Relaxed point defects in WC (P-6m2)

Each is one defect in a periodic cell, named by the atoms that it adds and removes. Nearby atoms may have rearranged, and its site needn't be the most stable one. Unless it was free, the lattice is the bulk crystal's, which may come from another functional.

La in place of one W atom (C32LaW31), relaxed in r2SCAN:
64
Lattice="-7.2811 2.5223 -5.6716 1.4562 7.5668 -5.6716 7.2811 -2.5223 -5.6716" pbc="T T T"
C 3.029 6.665 -15.485
C 1.459 4.219 -12.756
C -0.006 6.723 -12.755
C 2.92 6.726 -12.754
W -1.473 2.578 -11.343
W 1.477 2.581 -11.343
W -2.909 5.046 -11.343
W 2.908 5.048 -11.343
W 5.758 5.032 -11.343
W -0.001 5.052 -11.343
W -4.328 7.525 -11.343
W -1.451 7.562 -11.343
C 2.916 1.683 -9.936
C -1.464 4.215 -9.925
C 1.459 4.219 -9.93
C 4.353 4.198 -9.922
C -2.906 6.714 -9.925
C -0.006 6.723 -9.931
C 2.92 6.726 -9.932
C 0.006 1.813 -9.813
C 7.158 4.133 -9.816
W 0.002 0.001 -8.461
W 2.934 -0.004 -8.496
W 5.825 0.014 -8.513
W -4.347 2.518 -8.518
W -1.456 2.536 -8.502
W 1.463 2.543 -8.496
W 4.363 2.519 -8.508
W 7.264 2.513 -8.502
W -2.918 5.041 -8.507
W -0.017 5.036 -8.512
W 2.925 5.037 -8.513
W 5.808 5.034 -8.502
W -5.818 5.065 -8.518
W -4.357 7.56 -8.502
W -1.473 7.556 -8.512
C -0.123 6.655 -7.198
C 3.029 6.665 -7.202
C 4.366 -0.837 -7.071
C -2.897 1.677 -7.085
C 0.004 1.688 -7.083
C 2.916 1.684 -7.086
C 5.817 1.693 -7.09
C -4.365 4.206 -7.079
C -1.469 4.193 -7.093
C 1.459 4.2 -7.071
C 4.375 4.191 -7.09
C -2.928 6.72 -7.093
W 0 0 -5.672
W 2.908 0.008 -5.672
W -4.307 2.511 -5.672
W -1.456 2.517 -5.672
W 1.461 2.514 -5.672
W -2.914 5.043 -5.672
W -0.045 4.993 -5.672
La 1.45 7.563 -5.672
C 4.366 -0.837 -4.273
C -2.897 1.677 -4.258
C 0.004 1.688 -4.26
C 2.916 1.684 -4.257
C -1.469 4.193 -4.25
C 1.459 4.2 -4.273
W 0.002 0.001 -2.882
C 0.006 1.813 -1.53
